Relaxed structures from a DFT study of these cases:
- tricarbonyl(cycloheptatriene)molybdenum adsorbed on a full inhibitor layer of (dimethylamino)trimethylsilane (bound by SiMe3(NMe2) + H* → SiC3H9* + C2H7N; 2.7 per nm²) on amorphous Al2O3 with 7.2 OH per nm²
- the reaction Mo(cht)(CO)3 → Mo(cht)(CO)2* + CO (Mo(cht)(CO)3 = tricarbonyl(cycloheptatriene)molybdenum) at a full inhibitor layer of (dimethylamino)trimethylsilane (bound by SiMe3(NMe2) + H* → SiC3H9* + C2H7N; 2.7 per nm²) on amorphous Al2O3 with 7.2 OH per nm²
- tricarbonyl(cycloheptatriene)molybdenum adsorbed on a full inhibitor layer of (dimethylamino)trimethylsilane (bound by SiMe3(NMe2) + H* → SiC3H9* + C2H7N; 2.7 per nm²), less one molecule per cell, on amorphous Al2O3 with 7.2 OH per nm²
- the reaction Mo(cht)(CO)3 → Mo(cht)(CO)2* + CO (Mo(cht)(CO)3 = tricarbonyl(cycloheptatriene)molybdenum) at a full inhibitor layer of (dimethylamino)trimethylsilane (bound by SiMe3(NMe2) + H* → SiC3H9* + C2H7N; 2.7 per nm²), less one molecule per cell, on amorphous Al2O3 with 7.2 OH per nm²

They can include metastable forms and reference structures, such as a clean host or a free molecule. Learned potentials proposed many of the starting structures, and made any amorphous part.

A slab (Al36C19H46MoO64Si3), relaxed in r2SCAN+rVV10 with the first 52 atoms held:
169
Lattice="10.3634 0 0 -0.0736 10.699 0 0 0 32.5" pbc="T T F"
H 0.559 4.656 6
H 9.607 0.713 6.199
H 5.632 10.403 6.731
O 0.467 5.129 6.829
O 9.748 10.666 6.761
H 9.216 6.821 7.071
O 5.081 10.394 7.52
H 5.85 3.325 7.611
H 1.074 0.032 7.696
O 8.667 6.339 7.703
O 9.895 2.857 7.856
O 7.309 9.059 7.923
O 7.394 1.112 8.008
O 5.21 2.731 8.013
O 2.407 3.369 8.13
Al 9.449 4.684 8.081
Al 1.776 5.05 8.104
O 2.843 6.349 8.106
Al 8.641 10.293 8.097
O 1.708 0.529 8.281
Al 1.059 2.227 8.485
Al 5.694 1.061 8.626
O 7.882 4.029 8.639
O 9.609 8.793 8.656
Al 8.473 2.212 8.85
Al 5.698 9.097 8.78
Al 8.071 7.672 8.858
O 3.776 9.044 9.201
Al 3.864 3.176 9.336
O 0.419 4.942 9.326
O 9.387 0.712 9.424
Al 3.141 7.388 9.432
O 4.031 1.361 9.509
O 6.329 7.542 9.528
Al 2.936 10.63 9.5
O 5.972 10.427 9.972
Al 6.879 4.149 10.114
O 0.801 2.328 10.245
O 5.134 4.168 10.174
Al 10.305 8.272 10.16
O 1.593 7.613 10.329
O 9.011 7.104 10.36
O 7.605 2.534 10.503
O 2.728 4.054 10.619
Al 0.226 0.58 10.739
O 4.096 6.629 10.674
Al 0.954 4.024 10.781
O 1.936 10.629 10.955
O 7.274 5.504 11.122
Al 5.875 6.843 11.183
O 9.971 9.604 11.252
Al 4.009 4.947 11.604
Al 5.878 10.119 11.639
Al 8.89 5.926 11.7
O 10.065 4.556 11.952
Al 8.002 1.814 12.093
Al 1.998 7.282 12.085
O 9.722 1.306 12.205
O 6.372 8.454 12.191
O 4.382 10.54 12.499
O 6.87 0.547 12.59
O 2.475 5.651 12.565
O 5.24 5.969 12.612
O 0.293 7.453 12.682
Al 2.548 10.396 12.699
O 4.486 3.604 12.814
Al 10.096 9.151 12.901
O 2.756 8.529 13.081
O 7.592 3.113 13.175
O 2.294 1.443 13.3
O 8.632 5.945 13.504
O 0.89 10.238 13.534
Al 0.369 1.224 13.722
Al 3.497 2.552 13.799
Al 6.006 3.343 13.817
Al 9.708 4.359 13.824
Al 7.079 8.528 13.866
Al 5.361 0.24 14.033
O 8.826 8.627 13.966
Al 2.263 5.399 14.302
Al 5.149 6.152 14.313
O 0.207 2.891 14.353
Al 9.967 7.061 14.448
O 5.048 1.911 14.501
O 0.56 5.529 14.54
H 1.615 3.344 14.849
O 2.573 3.715 14.807
O 6.508 7.156 14.779
O 6.605 9.989 14.805
O 6.039 4.731 14.93
O 3.513 6.548 14.861
O 3.834 10.026 14.899
O 9.421 0.84 14.953
Al 2.859 8.33 14.958
Al 7.652 5.641 15.088
O 1.013 8.034 15.21
O 8.644 4.175 15.333
Al 8.016 10.68 15.707
Al 9.222 2.526 15.754
H 3.771 10.268 15.835
O 8.867 6.767 15.938
H 0.93 8.118 16.17
O 7.605 1.633 16.284
H 8.561 7.603 16.34
O 3.032 8.419 16.717
H 6.965 1.93 16.94
O 8.426 9.51 16.912
H 0.887 5.519 17.03
O 10.164 2.616 17.195
H 6.185 7.862 17.159
H 5.259 10.609 17.392
H 0.569 0.602 17.632
H 2.261 4.561 17.612
H 1.19 9.668 17.585
H 5.237 6.449 17.657
C 1.288 4.979 17.892
C 5.495 7.482 17.916
Si 3.968 8.564 18.032
H 3.752 0.344 18.078
C 0.535 10.339 18.146
H 8.442 5.097 18.158
C 4.523 10.35 18.162
O 5.768 2.617 18.323
Si 0.077 3.648 18.411
Si 9.185 9.648 18.373
H 9.894 7.264 18.515
H 1.446 5.71 18.69
C 8.84 4.456 18.949
H 6.03 7.47 18.871
H 8.203 1.076 19.097
C 9.304 7.948 19.131
H 1.008 10.51 19.117
H 5 10.551 19.122
H 8.092 3.696 19.181
H 8.32 7.493 19.265
C 8.268 0.062 19.5
C 5.659 2.782 19.467
H 2.817 7.03 19.606
C 3.048 8.096 19.591
H 7.178 10.386 19.639
H 1.793 2.347 19.686
H 2.108 8.639 19.694
H 8.977 5.071 19.841
H 4.918 5.611 19.806
C 0.786 2.729 19.881
H 9.785 8.003 20.112
H 0.152 1.886 20.159
H 2.882 4.541 20.361
H 8.731 0.132 20.488
H 3.662 8.318 20.468
H 0.825 3.398 20.745
C 4.826 5.3 20.841
C 3.629 4.57 21.146
H 6.795 5.941 21.2
Mo 5.458 3.107 21.391
C 5.161 1.167 21.582
O 5.003 0.026 21.674
C 7.393 2.821 21.709
C 5.916 5.504 21.661
O 8.51 2.71 21.972
H 2.453 3.187 22.225
C 3.373 3.759 22.26
C 5.86 5.466 23.169
C 4.244 3.486 23.367
C 5.453 4.091 23.642
H 6.85 5.691 23.562
H 5.178 6.235 23.555
H 3.967 2.625 23.965
H 6.051 3.639 24.425

A slab (Al36C19H46MoO64Si3), relaxed in r2SCAN+rVV10 with the first 52 atoms held:
169
Lattice="10.3634 0 0 -0.0736 10.699 0 0 0 32.5" pbc="T T F"
H 0.559 4.656 6
H 9.607 0.713 6.199
H 5.632 10.403 6.731
O 0.467 5.129 6.829
O 9.748 10.666 6.761
H 9.216 6.821 7.071
O 5.081 10.394 7.52
H 5.85 3.325 7.611
H 1.074 0.032 7.696
O 8.667 6.339 7.703
O 9.895 2.857 7.856
O 7.309 9.059 7.923
O 7.394 1.112 8.008
O 5.21 2.731 8.013
O 2.407 3.369 8.13
Al 9.449 4.684 8.081
Al 1.776 5.05 8.104
O 2.843 6.349 8.106
Al 8.641 10.293 8.097
O 1.708 0.529 8.281
Al 1.059 2.227 8.485
Al 5.694 1.061 8.626
O 7.882 4.029 8.639
O 9.609 8.793 8.656
Al 8.473 2.212 8.85
Al 5.698 9.097 8.78
Al 8.071 7.672 8.858
O 3.776 9.044 9.201
Al 3.864 3.176 9.336
O 0.419 4.942 9.326
O 9.387 0.712 9.424
Al 3.141 7.388 9.432
O 4.031 1.361 9.509
O 6.329 7.542 9.528
Al 2.936 10.63 9.5
O 5.972 10.427 9.972
Al 6.879 4.149 10.114
O 0.801 2.328 10.245
O 5.134 4.168 10.174
Al 10.305 8.272 10.16
O 1.593 7.613 10.329
O 9.011 7.104 10.36
O 7.605 2.534 10.503
O 2.728 4.054 10.619
Al 0.226 0.58 10.739
O 4.096 6.629 10.674
Al 0.954 4.024 10.781
O 1.936 10.629 10.955
O 7.274 5.504 11.122
Al 5.875 6.843 11.183
O 9.971 9.604 11.252
Al 4.009 4.947 11.604
Al 5.878 10.118 11.638
Al 8.89 5.925 11.7
O 10.064 4.552 11.951
Al 8.004 1.815 12.093
Al 1.999 7.28 12.084
O 9.724 1.305 12.209
O 6.374 8.455 12.193
O 4.382 10.542 12.496
O 6.867 0.553 12.587
O 2.476 5.651 12.566
O 5.239 5.971 12.613
O 0.293 7.45 12.68
Al 2.547 10.396 12.698
O 4.492 3.6 12.806
Al 10.097 9.149 12.901
O 2.755 8.53 13.079
O 7.601 3.116 13.175
O 2.295 1.44 13.301
O 8.628 5.94 13.504
O 0.889 10.235 13.538
Al 0.368 1.222 13.729
Al 3.501 2.551 13.792
Al 6.011 3.344 13.81
Al 9.702 4.35 13.824
Al 7.082 8.527 13.869
Al 5.365 0.243 14.026
O 8.829 8.621 13.965
Al 2.261 5.4 14.303
Al 5.15 6.152 14.315
O 0.213 2.889 14.363
Al 9.966 7.054 14.444
O 5.053 1.913 14.499
O 0.556 5.523 14.533
H 1.613 3.342 14.833
O 2.575 3.713 14.795
O 6.506 7.158 14.786
O 6.614 9.997 14.798
O 6.041 4.73 14.923
O 3.513 6.549 14.863
O 3.848 10.022 14.893
O 9.421 0.844 14.966
Al 2.864 8.33 14.954
Al 7.652 5.635 15.092
O 1.021 8.02 15.211
O 8.646 4.171 15.341
Al 8.015 10.685 15.715
Al 9.231 2.53 15.775
H 3.795 10.234 15.837
O 8.866 6.763 15.935
H 0.943 8.076 16.174
O 7.611 1.637 16.304
H 8.553 7.598 16.332
O 3.049 8.448 16.714
H 6.965 1.964 16.937
O 8.414 9.499 16.907
H 0.865 5.49 17.026
H 5.922 7.13 17.13
O 10.161 2.602 17.222
H 5.655 10.1 17.16
H 2.3 4.512 17.386
H 1.255 9.66 17.399
H 0.584 0.571 17.51
C 1.38 4.929 17.81
H 4.683 6.043 17.793
C 5.211 6.988 17.949
Si 4.019 8.428 18.014
C 5.003 10.032 18.034
C 0.601 10.297 17.995
H 4.418 0.21 18.057
O 5.935 3.234 18.283
H 10.018 7.177 18.348
Si 9.287 9.563 18.305
Si 0.26 3.568 18.438
H 8.49 4.844 18.598
H 1.664 5.622 18.604
H 5.784 6.906 18.875
H 5.655 10.084 18.908
H 1.108 10.456 18.949
C 9.436 7.84 18.991
H 8.456 7.378 19.134
H 8.199 0.901 19.17
H 2.127 2.166 19.321
C 9.133 4.3 19.295
C 5.714 3.397 19.409
H 2.211 7.667 19.565
C 3.056 8.356 19.616
C 8.405 10.624 19.577
C 1.187 2.558 19.719
H 8.529 3.511 19.754
H 2.667 9.338 19.891
H 9.928 7.863 19.968
H 7.509 10.125 19.952
H 0.582 1.712 20.052
H 9.423 4.998 20.084
H 9.145 0.094 20.429
H 3.707 8.016 20.426
H 5.198 0.724 20.628
H 1.418 3.178 20.588
O 2.767 5.314 20.935
C 3.737 4.698 21.014
O 6.964 6.336 21.102
C 6.389 5.338 21.184
Mo 5.385 3.652 21.337
H 3.11 1.474 21.436
H 7.34 1.221 21.489
C 5.203 1.312 21.541
C 3.983 1.739 22.021
C 6.509 1.69 22.002
C 6.841 2.702 22.913
H 7.899 2.913 23.02
C 3.753 2.275 23.411
H 2.698 2.53 23.513
C 4.572 3.523 23.638
C 5.951 3.585 23.611
H 6.42 4.462 24.043
H 4.061 4.376 24.07
H 3.974 1.514 24.171

A slab (Al36C19H46MoO64Si3), relaxed in r2SCAN+rVV10 with the first 52 atoms held:
169
Lattice="10.3634 0 0 -0.0736 10.699 0 0 0 32.5" pbc="T T F"
H 0.559 4.656 6
H 9.607 0.713 6.199
H 5.632 10.403 6.731
O 0.467 5.129 6.829
O 9.748 10.666 6.761
H 9.216 6.821 7.071
O 5.081 10.394 7.52
H 5.85 3.325 7.611
H 1.074 0.032 7.696
O 8.667 6.339 7.703
O 9.895 2.857 7.856
O 7.309 9.059 7.923
O 7.394 1.112 8.008
O 5.21 2.731 8.013
O 2.407 3.369 8.13
Al 9.449 4.684 8.081
Al 1.776 5.05 8.104
O 2.843 6.349 8.106
Al 8.641 10.293 8.097
O 1.708 0.529 8.281
Al 1.059 2.227 8.485
Al 5.694 1.061 8.626
O 7.882 4.029 8.639
O 9.609 8.793 8.656
Al 8.473 2.212 8.85
Al 5.698 9.097 8.78
Al 8.071 7.672 8.858
O 3.776 9.044 9.201
Al 3.864 3.176 9.336
O 0.419 4.942 9.326
O 9.387 0.712 9.424
Al 3.141 7.388 9.432
O 4.031 1.361 9.509
O 6.329 7.542 9.528
Al 2.936 10.63 9.5
O 5.972 10.427 9.972
Al 6.879 4.149 10.114
O 0.801 2.328 10.245
O 5.134 4.168 10.174
Al 10.305 8.272 10.16
O 1.593 7.613 10.329
O 9.011 7.104 10.36
O 7.605 2.534 10.503
O 2.728 4.054 10.619
Al 0.226 0.58 10.739
O 4.096 6.629 10.674
Al 0.954 4.024 10.781
O 1.936 10.629 10.955
O 7.274 5.504 11.122
Al 5.875 6.843 11.183
O 9.971 9.604 11.252
Al 4.009 4.947 11.604
Al 5.878 10.119 11.639
Al 8.89 5.926 11.7
O 10.066 4.556 11.952
Al 8.002 1.814 12.093
Al 1.998 7.282 12.085
O 9.722 1.307 12.205
O 6.373 8.454 12.19
O 4.383 10.541 12.5
O 6.871 0.547 12.59
O 2.475 5.651 12.565
O 5.24 5.969 12.612
O 0.292 7.452 12.682
Al 2.548 10.396 12.699
O 4.487 3.604 12.814
Al 10.096 9.151 12.901
O 2.756 8.529 13.081
O 7.592 3.113 13.175
O 2.294 1.443 13.3
O 8.632 5.945 13.504
O 0.89 10.238 13.534
Al 0.369 1.224 13.721
Al 3.497 2.552 13.799
Al 6.006 3.343 13.817
Al 9.709 4.358 13.825
Al 7.079 8.528 13.867
Al 5.361 0.24 14.033
O 8.826 8.627 13.966
Al 2.264 5.399 14.302
Al 5.149 6.153 14.313
O 0.209 2.891 14.353
Al 9.967 7.06 14.448
O 5.048 1.911 14.501
O 0.56 5.529 14.541
H 1.613 3.343 14.846
O 2.573 3.714 14.806
O 6.508 7.156 14.779
O 6.606 9.99 14.806
O 6.039 4.731 14.931
O 3.513 6.549 14.862
O 3.835 10.025 14.9
O 9.421 0.841 14.953
Al 2.858 8.33 14.958
Al 7.652 5.641 15.088
O 1.012 8.035 15.208
O 8.644 4.174 15.334
Al 8.017 10.68 15.709
Al 9.224 2.526 15.755
H 3.771 10.266 15.836
O 8.867 6.767 15.939
H 0.929 8.121 16.168
O 7.608 1.633 16.288
H 8.561 7.603 16.34
O 3.027 8.421 16.716
H 6.972 1.928 16.95
O 8.426 9.51 16.913
H 0.911 5.511 17.028
H 6.174 7.848 17.149
O 10.172 2.614 17.193
H 5.255 10.609 17.4
H 0.572 0.598 17.633
H 2.283 4.548 17.61
H 1.191 9.662 17.583
H 5.219 6.441 17.653
C 1.312 4.97 17.89
C 5.487 7.473 17.91
Si 3.964 8.56 18.032
H 3.752 0.341 18.095
C 0.537 10.333 18.145
H 8.462 5.094 18.168
C 4.522 10.345 18.171
O 5.787 2.597 18.342
Si 0.096 3.642 18.41
Si 9.187 9.646 18.373
H 9.888 7.259 18.515
H 1.472 5.701 18.687
H 6.025 7.46 18.862
C 8.865 4.454 18.958
H 8.21 1.076 19.101
C 9.301 7.945 19.131
H 1.012 10.503 19.116
H 5.003 10.538 19.131
H 8.118 3.697 19.199
H 8.316 7.494 19.266
C 8.274 0.062 19.503
C 5.683 2.772 19.485
H 2.819 7.023 19.61
C 3.047 8.091 19.591
H 7.184 10.388 19.649
H 1.814 2.33 19.673
H 2.105 8.63 19.696
H 9.01 5.073 19.847
H 4.937 5.601 19.789
C 0.81 2.717 19.874
H 9.784 7.998 20.111
H 0.174 1.875 20.155
H 2.905 4.531 20.359
H 8.744 0.131 20.489
H 3.662 8.316 20.468
H 0.856 3.383 20.74
C 4.848 5.3 20.827
C 3.654 4.571 21.141
H 6.814 5.957 21.181
Mo 5.491 3.12 21.405
C 5.195 1.183 21.614
C 5.936 5.521 21.646
O 5.04 0.042 21.719
C 7.426 2.834 21.722
O 8.543 2.72 21.982
H 2.483 3.197 22.238
C 3.401 3.771 22.265
C 5.873 5.503 23.153
C 4.275 3.514 23.374
H 6.858 5.747 23.55
H 5.178 6.267 23.524
C 5.48 4.129 23.642
H 4.002 2.658 23.983
H 6.083 3.692 24.43

A slab (Al36C9H38O61Si3), relaxed in r2SCAN+rVV10 with the first 52 atoms held:
147
Lattice="10.3634 0 0 -0.0736 10.699 0 0 0 27.5" pbc="T T F"
H 0.559 4.656 6
H 9.607 0.713 6.199
H 5.632 10.403 6.731
O 0.467 5.129 6.829
O 9.748 10.666 6.761
H 9.216 6.821 7.071
O 5.081 10.394 7.52
H 5.85 3.325 7.611
H 1.074 0.032 7.696
O 8.667 6.339 7.703
O 9.895 2.857 7.856
O 7.309 9.059 7.923
O 7.394 1.112 8.008
O 5.21 2.731 8.013
O 2.407 3.369 8.13
Al 9.449 4.684 8.081
Al 1.776 5.05 8.104
O 2.843 6.349 8.106
Al 8.641 10.293 8.097
O 1.708 0.529 8.281
Al 1.059 2.227 8.485
Al 5.694 1.061 8.626
O 7.882 4.029 8.639
O 9.609 8.793 8.656
Al 8.473 2.212 8.85
Al 5.698 9.097 8.78
Al 8.071 7.672 8.858
O 3.776 9.044 9.201
Al 3.864 3.176 9.336
O 0.419 4.942 9.326
O 9.387 0.712 9.424
Al 3.141 7.388 9.432
O 4.031 1.361 9.509
O 6.329 7.542 9.528
Al 2.936 10.63 9.5
O 5.972 10.427 9.972
Al 6.879 4.149 10.114
O 0.801 2.328 10.245
O 5.134 4.168 10.174
Al 10.305 8.272 10.16
O 1.593 7.613 10.329
O 9.011 7.104 10.36
O 7.605 2.534 10.503
O 2.728 4.054 10.619
Al 0.226 0.58 10.739
O 4.096 6.629 10.674
Al 0.954 4.024 10.781
O 1.936 10.629 10.955
O 7.274 5.504 11.122
Al 5.875 6.843 11.183
O 9.971 9.604 11.252
Al 4.009 4.947 11.604
Al 5.878 10.118 11.639
Al 8.89 5.925 11.7
O 10.065 4.554 11.953
Al 8.002 1.814 12.093
Al 1.999 7.282 12.085
O 9.723 1.308 12.205
O 6.372 8.454 12.19
O 4.383 10.542 12.497
O 6.87 0.547 12.591
O 2.474 5.651 12.565
O 5.241 5.968 12.612
O 0.293 7.454 12.684
Al 2.548 10.396 12.701
O 4.487 3.603 12.811
Al 10.096 9.152 12.902
O 2.757 8.53 13.081
O 7.592 3.114 13.174
O 2.292 1.446 13.297
O 8.632 5.944 13.503
O 0.888 10.24 13.537
Al 0.367 1.226 13.722
Al 3.496 2.553 13.795
Al 6.006 3.344 13.814
Al 9.708 4.357 13.827
Al 7.078 8.524 13.865
Al 5.361 0.242 14.03
O 8.826 8.631 13.967
Al 2.262 5.4 14.303
Al 5.149 6.151 14.314
O 0.21 2.89 14.365
Al 9.97 7.061 14.449
O 5.048 1.913 14.501
O 0.559 5.527 14.538
O 2.576 3.715 14.807
O 6.508 7.153 14.78
O 6.603 9.986 14.803
O 9.41 0.846 14.947
H 1.617 3.344 14.851
O 6.038 4.729 14.932
O 3.513 6.546 14.86
O 3.831 10.037 14.893
Al 2.866 8.329 14.958
Al 7.652 5.642 15.088
O 1.02 8.03 15.215
O 8.641 4.172 15.334
Al 8.021 10.665 15.698
Al 9.223 2.525 15.76
H 3.764 10.272 15.829
O 8.867 6.766 15.934
H 0.938 8.098 16.177
O 7.587 1.621 16.276
H 8.563 7.599 16.341
O 3.065 8.427 16.709
O 8.438 9.503 16.903
H 6.992 1.88 16.981
H 0.652 5.568 17.067
O 10.111 2.592 17.23
H 6.241 7.933 17.223
H 2.082 4.629 17.531
H 5.234 10.632 17.463
H 1.201 9.659 17.564
H 0.575 0.589 17.667
H 5.309 6.489 17.679
C 1.125 5.023 17.887
C 5.534 7.527 17.948
Si 3.974 8.558 18.045
H 3.691 0.335 18.089
H 8.262 4.931 18.227
C 0.548 10.31 18.15
C 4.478 10.369 18.213
Si 0.004 3.635 18.45
Si 9.197 9.618 18.367
H 9.858 7.222 18.489
H 1.335 5.729 18.693
H 6.027 7.507 18.925
C 8.729 4.346 19.025
H 8.254 1.059 19.098
C 9.289 7.914 19.113
H 1.026 10.449 19.124
H 4.915 10.588 19.19
H 8.036 3.552 19.317
H 8.298 7.479 19.256
C 8.283 0.04 19.491
H 1.778 2.314 19.575
H 3.027 6.919 19.628
C 3.036 8.009 19.565
H 2.002 8.353 19.569
H 7.184 10.381 19.606
C 0.822 2.748 19.878
H 8.85 5.009 19.884
H 9.78 7.951 20.09
H 0.197 1.938 20.262
H 8.731 0.086 20.487
H 3.519 8.383 20.472
H 1.017 3.439 20.702

A slab (Al36C9H38O61Si3), relaxed in r2SCAN+rVV10 with the first 52 atoms held:
147
Lattice="10.3634 0 0 -0.0736 10.699 0 0 0 27.5" pbc="T T F"
H 0.559 4.656 6
H 9.607 0.713 6.199
H 5.632 10.403 6.731
O 0.467 5.129 6.829
O 9.748 10.666 6.761
H 9.216 6.821 7.071
O 5.081 10.394 7.52
H 5.85 3.325 7.611
H 1.074 0.032 7.696
O 8.667 6.339 7.703
O 9.895 2.857 7.856
O 7.309 9.059 7.923
O 7.394 1.112 8.008
O 5.21 2.731 8.013
O 2.407 3.369 8.13
Al 9.449 4.684 8.081
Al 1.776 5.05 8.104
O 2.843 6.349 8.106
Al 8.641 10.293 8.097
O 1.708 0.529 8.281
Al 1.059 2.227 8.485
Al 5.694 1.061 8.626
O 7.882 4.029 8.639
O 9.609 8.793 8.656
Al 8.473 2.212 8.85
Al 5.698 9.097 8.78
Al 8.071 7.672 8.858
O 3.776 9.044 9.201
Al 3.864 3.176 9.336
O 0.419 4.942 9.326
O 9.387 0.712 9.424
Al 3.141 7.388 9.432
O 4.031 1.361 9.509
O 6.329 7.542 9.528
Al 2.936 10.63 9.5
O 5.972 10.427 9.972
Al 6.879 4.149 10.114
O 0.801 2.328 10.245
O 5.134 4.168 10.174
Al 10.305 8.272 10.16
O 1.593 7.613 10.329
O 9.011 7.104 10.36
O 7.605 2.534 10.503
O 2.728 4.054 10.619
Al 0.226 0.58 10.739
O 4.096 6.629 10.674
Al 0.954 4.024 10.781
O 1.936 10.629 10.955
O 7.274 5.504 11.122
Al 5.875 6.843 11.183
O 9.971 9.604 11.252
Al 4.009 4.947 11.604
Al 5.879 10.122 11.643
Al 8.891 5.927 11.704
O 10.063 4.552 11.953
Al 8.007 1.816 12.091
Al 1.992 7.282 12.085
O 9.727 1.312 12.201
O 6.37 8.453 12.193
O 4.378 10.531 12.511
O 6.869 0.558 12.581
O 2.471 5.652 12.556
O 5.237 5.97 12.616
O 0.282 7.444 12.679
Al 2.54 10.388 12.695
O 4.5 3.594 12.799
Al 10.088 9.144 12.902
O 2.745 8.528 13.087
O 7.613 3.118 13.179
O 2.298 1.433 13.299
O 8.623 5.932 13.512
O 0.883 10.234 13.531
Al 0.369 1.22 13.716
Al 3.503 2.548 13.781
Al 6.016 3.333 13.808
Al 9.697 4.345 13.826
Al 7.07 8.517 13.872
Al 5.341 0.229 14.047
O 8.819 8.62 13.969
Al 2.253 5.398 14.289
Al 5.147 6.144 14.319
O 0.223 2.887 14.359
O 5.048 1.908 14.498
O 0.553 5.522 14.536
Al 9.961 7.051 14.456
H 1.6 3.337 14.791
O 2.569 3.713 14.769
O 6.5 7.15 14.796
O 6.603 9.992 14.789
O 9.411 0.842 14.936
O 6.044 4.719 14.923
O 3.504 6.542 14.859
O 3.851 9.999 14.931
Al 2.85 8.321 14.969
Al 7.655 5.625 15.1
O 1.001 8.039 15.208
O 8.656 4.158 15.357
Al 8.014 10.673 15.687
Al 9.258 2.516 15.783
O 8.858 6.763 15.946
H 3.817 10.172 15.884
H 0.898 8.165 16.161
O 7.624 1.627 16.305
H 8.538 7.603 16.329
O 3.025 8.424 16.731
H 2.947 2.288 16.936
O 8.365 9.491 16.891
H 7.065 1.861 17.048
H 1.945 5.137 17.024
H 5.729 6.724 17.15
O 10.213 2.508 17.212
H 5.85 9.589 17.53
H 0.642 0.08 17.611
H 0.297 5.473 17.563
H 4.335 5.706 17.563
C 1.232 4.976 17.836
C 4.932 6.563 17.882
C 2.619 2.274 17.979
H 1.003 9.107 17.997
Si 3.91 8.127 18.06
Si 0.971 3.153 18.189
H 2.562 1.233 18.306
C 5.09 9.556 18.316
C 0.41 9.963 18.321
H 4.557 10.513 18.339
Si 8.948 9.628 18.43
H 3.397 2.769 18.57
H 1.644 5.47 18.719
H 5.41 6.303 18.83
H 9.075 7.178 18.79
H 8.663 1.312 18.922
H 7.16 0.41 19.222
C 8.246 0.382 19.317
C 8.6 8.018 19.307
H 5.614 9.457 19.27
H 0.814 10.281 19.285
H 7.528 7.812 19.358
H 1.929 7.458 19.455
C 2.868 7.989 19.611
C 0.439 2.979 19.973
H 2.625 8.975 20.01
H 9.847 3.477 20.154
H 0.326 1.932 20.26
H 8.987 8.035 20.329
H 8.481 0.35 20.385
H 3.429 7.453 20.382
H 1.179 3.429 20.641
